Relaxed point defects in Ba4PdPt3Si4 (R3)

Each is one defect in a periodic cell, named by the atoms that it adds and removes. Nearby atoms may have rearranged, and its site needn't be the most stable one. Unless it was free, the lattice is the bulk crystal's, which may come from another functional.

One Ba vacancy (Ba15Pd4Pt12Si16), relaxed in PBEsol:
47
Lattice="0 0 -11.4386 -9.3736 5.4119 -3.8129 0 10.8237 3.8129" pbc="T T T"
Ba -8.119 8.762 -12.042
Ba -8.331 13 -11.924
Si -7.025 5.736 -10.898
Ba -4.689 8.133 -9.891
Si -9.371 10.797 -9.417
Pt -2.378 2.395 -9.201
Pt -5.576 4.91 -9.213
Pt -7.034 10.477 -9.2
Ba -2.347 5.273 -8.186
Ba -8.308 7.494 -8.191
Ba -7.1 13.474 -8.229
Ba -3.323 11.539 -8.111
Si -1.455 1.872 -7.085
Si -5.586 5.93 -7.083
Si -2.308 8.408 -7.078
Si -6.131 10.006 -7.062
Pd 0 0 -6.92
Pd -4.674 8.122 -6.815
Ba -9.359 10.818 -6.079
Si -4.711 13.54 -5.604
Pt -1.464 3.54 -5.4
Pt -7.025 5.07 -5.408
Pt -0.885 7.566 -5.388
Pt -6.157 11.677 -5.387
Ba -3.393 6.155 -4.373
Ba -3.529 10.235 -4.416
Ba -8.104 14.272 -4.378
Ba -7.093 7.933 -4.298
Si -2.343 3.021 -3.27
Si -6.127 4.621 -3.265
Si -0.894 8.628 -3.272
Si -7.017 11.13 -3.249
Pd -4.697 2.715 -3.002
Ba -4.699 13.52 -2.266
Si -4.665 8.134 -1.791
Si 0 0 -1.69
Pt -0.879 2.205 -1.595
Pt -6.11 6.274 -1.575
Pt -2.333 7.786 -1.587
Pt -5.557 10.317 -1.575
Ba -3.634 4.808 -0.56
Ba -2.336 10.706 -0.565
Si -0.938 3.207 0.548
Si -1.445 7.284 0.543
Si -5.6 11.335 0.564
Pd -0.003 5.399 0.811
Pt -1.47 8.961 2.217

One Pd vacancy (Ba16Pd3Pt12Si16), relaxed in PBEsol:
47
Lattice="0 0 -11.4386 -9.3736 5.4119 -3.8129 0 10.8237 3.8129" pbc="T T T"
Ba -8.104 8.877 -11.987
Si -6.958 5.776 -10.885
Ba -4.675 8.135 -9.893
Ba 0 0 -9.662
Si -4.692 2.721 -9.407
Pt -2.364 2.37 -9.215
Pt -5.567 4.909 -9.201
Pt -7.042 10.482 -9.204
Ba -2.375 5.313 -8.177
Ba -8.287 7.504 -8.208
Ba -3.402 11.543 -8.166
Ba -7.007 13.404 -8.174
Si -1.523 1.91 -7.072
Si -5.6 5.911 -7.06
Si -2.33 8.438 -7.062
Si -6.146 10.001 -7.066
Pd -4.691 8.111 -6.813
Ba -9.364 10.805 -6.08
Si -0.011 5.4 -5.594
Pt -1.468 3.547 -5.388
Pt -7.044 5.068 -5.383
Pt -0.871 7.591 -5.402
Pt -6.149 11.681 -5.391
Ba -3.413 6.11 -4.365
Ba -7.05 7.999 -4.353
Ba -3.636 10.191 -4.361
Ba -8.105 14.248 -4.395
Si -0.893 8.55 -3.259
Si -7.014 11.146 -3.253
Si -2.319 3.018 -3.247
Si -6.143 4.587 -3.249
Pd -4.679 2.706 -3
Ba -4.708 13.531 -2.267
Si -4.671 8.115 -1.781
Si 0 0 -1.749
Pt -0.867 2.19 -1.57
Pt -6.139 6.274 -1.59
Pt -2.338 7.779 -1.575
Pt -5.557 10.308 -1.578
Ba -3.585 4.813 -0.552
Ba -2.355 10.719 -0.582
Ba -8.295 12.93 -0.54
Si -0.902 3.21 0.564
Si -1.454 7.306 0.566
Si -5.588 11.325 0.56
Pd -0.004 5.419 0.813
Pt -1.463 8.978 2.243

One Pt vacancy (Ba16Pd4Pt11Si16), relaxed in PBEsol:
47
Lattice="0 0 -11.4386 -9.3736 5.4119 -3.8129 0 10.8237 3.8129" pbc="T T T"
Ba -9.344 5.432 -13.717
Ba -8.124 8.858 -11.99
Ba -8.294 12.919 -11.944
Si -7.011 5.733 -10.895
Pd -9.358 5.433 -10.621
Ba -4.722 8.119 -9.878
Si -4.691 2.708 -9.409
Pt -2.347 2.371 -9.21
Pt -5.563 4.903 -9.206
Pt -7.048 10.486 -9.202
Ba -2.361 5.296 -8.155
Ba -8.305 7.502 -8.164
Ba -3.409 11.545 -8.183
Ba -7.014 13.416 -8.169
Si -1.457 1.885 -7.067
Si -5.584 5.919 -7.063
Si -2.302 8.427 -7.052
Si -6.142 10.002 -7.061
Pd -4.672 8.12 -6.813
Ba -4.678 2.702 -6.075
Ba -9.366 10.866 -6.071
Si -0.014 5.409 -5.587
Pt -1.472 3.551 -5.387
Pt -7.034 5.071 -5.382
Pt -0.867 7.606 -5.36
Pt -6.153 11.673 -5.382
Ba -7.05 8.012 -4.374
Ba -3.601 10.227 -4.388
Ba -3.425 6.175 -4.348
Ba -8.07 14.249 -4.331
Si -2.328 2.993 -3.261
Si -0.829 8.649 -3.257
Si -6.13 4.582 -3.249
Si -7.031 11.137 -3.242
Pd -4.676 2.699 -2.997
Si -4.739 8.139 -1.823
Pt -0.874 2.19 -1.585
Pt -6.138 6.267 -1.587
Pt -5.567 10.323 -1.579
Ba -2.349 10.483 -0.63
Ba -3.604 4.834 -0.515
Si -0.902 3.211 0.55
Si -1.473 7.279 0.616
Si -5.59 11.328 0.563
Pd -0.014 5.415 0.808
Si -0.002 10.82 2.031
Pt -1.465 8.968 2.247

One Si vacancy (Ba16Pd4Pt12Si15), relaxed in PBEsol:
47
Lattice="0 0 -11.4386 -9.3736 5.4119 -3.8129 0 10.8237 3.8129" pbc="T T T"
Ba -8.082 8.864 -11.983
Si -0.881 3.147 -10.861
Si -7.021 5.746 -10.881
Si -5.629 11.394 -10.855
Ba -4.695 8.121 -9.903
Ba -9.361 16.226 -9.892
Si -4.666 2.754 -9.358
Pt -2.347 2.36 -9.191
Pt -5.561 4.925 -9.205
Pt -7.052 10.479 -9.216
Ba -2.359 5.311 -8.162
Ba -8.308 7.482 -8.167
Ba -3.414 11.546 -8.154
Ba -7.032 13.436 -8.17
Si -1.457 1.89 -7.057
Si -5.593 5.91 -7.057
Si -2.333 8.445 -7.051
Si -6.184 9.931 -7.098
Pd 0.001 0.011 -6.806
Pd -4.686 8.102 -6.809
Ba -9.361 10.841 -6.079
Si -9.361 5.408 -5.593
Si -0.004 5.421 -5.599
Pt -6.099 11.713 -5.579
Pt -1.466 3.569 -5.388
Pt -7.034 5.065 -5.391
Pt -0.868 7.618 -5.389
Ba -3.41 6.123 -4.375
Ba -8.058 14.213 -4.397
Ba -7.034 8.11 -4.317
Ba -3.639 10.235 -4.343
Si -6.142 4.586 -3.262
Si -0.897 8.635 -3.255
Si -2.311 3.037 -3.245
Pd -4.669 2.727 -2.989
Ba -4.69 13.461 -2.245
Si -4.656 8.062 -1.837
Pt -0.863 2.185 -1.578
Pt -6.146 6.249 -1.584
Pt -2.33 7.772 -1.591
Pt -5.423 10.246 -1.453
Ba -8.334 12.886 -0.567
Ba -3.585 4.805 -0.544
Ba -2.345 10.719 -0.533
Si -1.434 7.361 0.549
Pd -0.157 5.385 0.841
Pt -1.467 8.987 2.251
